Relaxed structures: Fm-3m Al(111) on R-3m Sr2NI(10-14)

16 cells of Al(111) on 3 of Sr2NI(10-14), with [2-1-1] along [3-2-1-1]; the film is strained by +1.0% and −2.5% in the plane and +0.8% along its normal. The learned potential PET-MAD placed the film on the substrate, for up to three pairs of terminations. DFT then relaxed up to 6 Å on each side of the interface, with the rest of the substrate held and the rest of the film rigid, and the same atoms of each slab alone.

The interface (Al96I21N21Sr42), relaxed in r2SCAN+rVV10:
180
Lattice="4.0027 8.9908 0 -12.0082 0 0 0 0 46.08" pbc="T T F"
I -8.008 2.681 6.553
I -4.006 2.681 6.553
I -0.003 2.681 6.553
Sr -6.002 5.628 6.726
Sr -2 5.628 6.726
Sr 2.003 5.628 6.726
N -8.008 7.154 7.191
N -4.005 7.154 7.191
N -0.002 7.154 7.191
Sr -6.007 8.935 7.254
Sr -2.004 8.935 7.254
Sr 1.999 8.935 7.254
Sr -8.009 7.328 9.659
Sr -4.007 7.328 9.659
Sr -0.004 7.328 9.659
I -6.004 4.502 9.845
I -2.002 4.502 9.845
I 2.001 4.502 9.845
N -10.009 0.099 9.891
N -6.007 0.099 9.891
N -2.004 0.099 9.891
Sr -8.004 1.787 10.142
Sr -4.001 1.787 10.142
Sr 0.001 1.787 10.142
Sr -10.007 0.141 12.527
Sr -6.004 0.141 12.527
Sr -2.001 0.141 12.527
N -8.005 1.863 12.842
N -4.003 1.863 12.842
N 0 1.863 12.842
I -8.005 6.358 12.842
I -4.003 6.358 12.842
I 0 6.358 12.842
Sr -10.007 3.584 13.158
Sr -6.004 3.584 13.158
Sr -2.001 3.584 13.158
Sr -8.005 1.923 15.5
Sr -4.003 1.923 15.5
Sr 0 1.923 15.5
N -10.007 3.645 15.816
N -6.004 3.645 15.816
N -2.001 3.645 15.816
I -6.004 8.14 15.816
I -2.001 8.14 15.816
I 2.001 8.14 15.816
Sr -8.005 5.366 16.131
Sr -4.003 5.366 16.131
Sr 0 5.366 16.131
Sr -10.007 3.705 18.474
Sr -6.004 3.705 18.474
Sr -2.001 3.705 18.474
I -8.005 0.931 18.789
I -4.003 0.931 18.789
I 0 0.931 18.789
N -8.005 5.427 18.789
N -4.003 5.427 18.789
N 0 5.427 18.789
Sr -6.004 7.148 19.104
Sr -2.001 7.148 19.104
Sr 2.001 7.148 19.104
Sr -8.001 5.508 21.439
Sr -4.008 5.501 21.433
Sr 0.005 5.492 21.431
I -5.999 2.69 21.709
I -10.008 2.681 21.755
I -2 2.668 21.772
N -2.004 7.228 21.755
N 2.009 7.24 21.776
N -6.004 7.25 21.778
Sr -7.995 8.907 22.109
Sr -4.011 8.922 22.062
Sr 0.012 8.904 22.062
Sr -2.009 7.207 24.42
Sr 2.009 7.237 24.517
I -7.995 4.599 24.58
I -4.003 4.59 24.602
I -0.007 4.581 24.598
Sr -5.985 7.26 24.564
N -4.033 0.006 24.684
N -7.961 0.101 24.68
N -11.99 0.029 24.809
Sr -5.981 1.899 24.921
Sr -10.001 1.901 25.041
Sr -2.015 1.86 25.075
Al -0.139 8.773 26.542
Al -3.808 8.932 26.543
Al -7.983 8.858 26.693
Al -7.823 6.014 27.925
Al -2.988 6.664 27.915
Al 1.693 7.128 27.94
Al -4.836 1.999 28.009
Al -0.116 2.562 27.96
Al -7.455 3.043 27.979
Al -9.977 4.268 28.024
Al -5.246 4.832 28.049
Al -0.496 5.468 27.998
Al -5.676 7.621 27.999
Al -2.243 0.887 28.119
Al -9.635 1.364 28.123
Al -2.691 3.744 28.053
Al -3.84 7.902 30.223
Al -5.605 0.545 30.253
Al -0.794 1.143 30.344
Al -8.065 1.679 30.331
Al -3.342 2.241 30.328
Al -10.598 2.804 30.334
Al -5.847 3.356 30.325
Al -1.099 3.955 30.327
Al -8.356 4.492 30.319
Al -3.601 5.076 30.325
Al 1.138 5.627 30.306
Al -6.135 6.165 30.317
Al -1.36 6.787 30.268
Al -8.61 7.326 30.257
Al 0.881 8.42 30.275
Al -6.364 8.96 30.326
Al -8.759 0.199 32.641
Al -4.006 0.76 32.641
Al -11.261 1.322 32.641
Al -6.508 1.884 32.641
Al -1.754 2.446 32.641
Al -9.009 3.008 32.641
Al -4.256 3.57 32.641
Al 0.497 4.132 32.641
Al -6.758 4.694 32.641
Al -2.004 5.256 32.641
Al -9.259 5.818 32.641
Al -4.506 6.38 32.641
Al 0.247 6.942 32.641
Al -7.008 7.503 32.641
Al -2.255 8.065 32.641
Al 2.499 8.627 32.641
Al -7.175 0.386 34.956
Al -2.421 0.948 34.956
Al -9.676 1.51 34.956
Al -4.923 2.072 34.956
Al -0.17 2.634 34.956
Al -7.425 3.195 34.956
Al -2.672 3.757 34.956
Al -9.927 4.319 34.956
Al -5.173 4.881 34.956
Al -0.42 5.443 34.956
Al -7.675 6.005 34.956
Al -2.922 6.567 34.956
Al 1.831 7.129 34.956
Al -5.423 7.691 34.956
Al -0.67 8.253 34.956
Al -7.925 8.815 34.956
Al -10.326 0.029 37.264
Al -5.573 0.591 37.264
Al -0.82 1.153 37.264
Al -8.075 1.715 37.264
Al -3.321 2.276 37.264
Al -10.576 2.838 37.264
Al -5.823 3.4 37.264
Al -1.07 3.962 37.264
Al -8.325 4.524 37.264
Al -3.571 5.086 37.264
Al 1.182 5.648 37.264
Al -6.073 6.21 37.264
Al -1.32 6.772 37.264
Al -8.575 7.334 37.264
Al -3.822 7.896 37.264
Al 0.932 8.458 37.264
Al -8.732 0.223 39.593
Al -3.978 0.785 39.593
Al -11.233 1.347 39.593
Al -6.48 1.909 39.593
Al -1.727 2.471 39.593
Al -8.982 3.033 39.593
Al -4.229 3.595 39.593
Al 0.525 4.157 39.593
Al -6.73 4.718 39.593
Al -1.977 5.28 39.593
Al -9.232 5.842 39.593
Al -4.479 6.404 39.593
Al 0.274 6.966 39.593
Al -6.98 7.528 39.593
Al -2.227 8.09 39.593
Al 2.526 8.652 39.593

The strained slab of Fm-3m Al(111) alone (Al96), relaxed in r2SCAN+rVV10:
96
Lattice="4.0027 8.9908 0 -12.0082 0 0 0 0 25.6" pbc="T T F"
Al -7.189 0.366 7.008
Al -2.434 0.929 7.007
Al -9.69 1.491 7.006
Al -4.935 2.053 7.007
Al -0.182 2.614 7.007
Al -7.438 3.176 7.006
Al -2.685 3.738 7.007
Al -9.939 4.3 7.006
Al -5.186 4.862 7.007
Al -0.433 5.423 7.006
Al -7.688 5.985 7.007
Al -2.935 6.546 7.006
Al 1.819 7.11 7.007
Al -5.437 7.671 7.008
Al -0.682 8.234 7.007
Al -7.938 8.796 7.008
Al -10.342 0.007 9.335
Al -5.588 0.569 9.336
Al -0.835 1.131 9.335
Al -8.091 1.693 9.335
Al -3.337 2.255 9.335
Al -10.592 2.817 9.335
Al -5.839 3.379 9.335
Al -1.086 3.941 9.335
Al -8.341 4.502 9.335
Al -3.587 5.064 9.335
Al 1.166 5.626 9.335
Al -6.089 6.188 9.335
Al -1.336 6.75 9.336
Al -8.591 7.312 9.335
Al -3.837 7.874 9.334
Al 0.915 8.436 9.335
Al -8.748 0.217 11.642
Al -3.994 0.779 11.642
Al -11.249 1.341 11.642
Al -6.496 1.903 11.642
Al -1.743 2.465 11.642
Al -8.998 3.027 11.642
Al -4.245 3.589 11.642
Al 0.509 4.151 11.642
Al -6.746 4.713 11.642
Al -1.993 5.275 11.642
Al -9.248 5.837 11.642
Al -4.495 6.398 11.642
Al 0.259 6.96 11.642
Al -6.996 7.522 11.642
Al -2.243 8.084 11.642
Al 2.51 8.646 11.642
Al -7.163 0.405 13.957
Al -2.41 0.967 13.957
Al -9.665 1.528 13.957
Al -4.912 2.09 13.957
Al -0.158 2.652 13.957
Al -7.413 3.214 13.957
Al -2.66 3.776 13.957
Al -9.915 4.338 13.957
Al -5.162 4.9 13.957
Al -0.408 5.462 13.957
Al -7.663 6.024 13.957
Al -2.91 6.586 13.957
Al 1.843 7.148 13.957
Al -5.412 7.71 13.957
Al -0.659 8.271 13.957
Al -7.914 8.833 13.957
Al -10.315 0.048 16.265
Al -5.561 0.61 16.265
Al -0.808 1.171 16.265
Al -8.063 1.733 16.265
Al -3.31 2.295 16.265
Al -10.565 2.857 16.265
Al -5.811 3.419 16.265
Al -1.058 3.981 16.265
Al -8.313 4.543 16.265
Al -3.56 5.105 16.265
Al 1.193 5.667 16.265
Al -6.062 6.229 16.265
Al -1.308 6.791 16.265
Al -8.563 7.353 16.265
Al -3.81 7.915 16.265
Al 0.943 8.476 16.265
Al -8.72 0.242 18.594
Al -3.967 0.804 18.594
Al -11.222 1.366 18.594
Al -6.469 1.928 18.594
Al -1.715 2.49 18.594
Al -8.97 3.052 18.594
Al -4.217 3.614 18.594
Al 0.536 4.175 18.594
Al -6.719 4.737 18.594
Al -1.966 5.299 18.594
Al -9.22 5.861 18.594
Al -4.467 6.423 18.594
Al 0.286 6.985 18.594
Al -6.969 7.547 18.594
Al -2.216 8.109 18.594
Al 2.538 8.671 18.594
